Relaxed surfaces of Li2PtSi3 (P63/mmc)

Miller indices refer to the conventional cell with roughly a = 5.0 Å, c = 8.1 Å. A slab's termination, or an adsorbate's site, needn't be the most stable one. Unless it was free, the lattice is the bulk crystal's, which may come from another functional.

A (10-10) slab with C added as an adsorbate (1 C, 8 Li, 4 Pt and 12 Si atoms), relaxed in RPBE with the first 12 atoms held:
25
Lattice="5.1132 0 0 0 7.9152 0 0 0 21.7663" pbc="T T F"
Si 2.557 1.979 5.813
Li 0 0.453 6.024
Li 0 3.505 6.024
Si 1.164 5.936 6.797
Si 3.949 5.936 6.797
Pt 2.557 3.97 7.467
Pt 2.557 7.903 7.467
Si 1.194 1.979 8.048
Si 3.919 1.979 8.048
Li 0 4.5 8.987
Li 0 7.373 8.987
Si 2.557 5.936 9.054
Si 0 1.98 10.218
Li 2.557 0.48 10.253
Li 2.557 3.48 10.253
Si 1.382 5.936 11.232
Si 3.731 5.936 11.232
Pt 0 0.013 11.759
Pt 0 3.945 11.76
Si 1.153 1.978 12.696
Si 3.961 1.978 12.696
Li 2.557 4.234 13.422
Si 0 5.939 13.403
Li 2.557 7.635 13.439
C 2.557 1.974 13.742

A (10-10) slab (8 Li, 4 Pt and 12 Si atoms), relaxed in RPBE with the first 12 atoms held:
24
Lattice="5.1132 0 0 0 7.9152 0 0 0 21.7663" pbc="T T F"
Si 2.557 1.979 5.813
Li 0 0.453 6.024
Li 0 3.505 6.024
Si 1.164 5.936 6.797
Si 3.949 5.936 6.797
Pt 2.557 3.97 7.467
Pt 2.557 7.903 7.467
Si 1.194 1.979 8.048
Si 3.919 1.979 8.048
Li 0 4.5 8.987
Li 0 7.373 8.987
Si 2.557 5.936 9.054
Si 0 1.977 10.211
Li 2.557 0.544 10.281
Li 2.557 3.417 10.286
Si 1.364 5.935 11.221
Si 3.749 5.935 11.221
Pt 0 0.011 11.793
Pt 0 3.943 11.791
Si 1.391 1.978 12.476
Si 3.722 1.978 12.475
Li 2.557 4.416 13.255
Li 2.557 7.454 13.257
Si 0 5.935 13.455
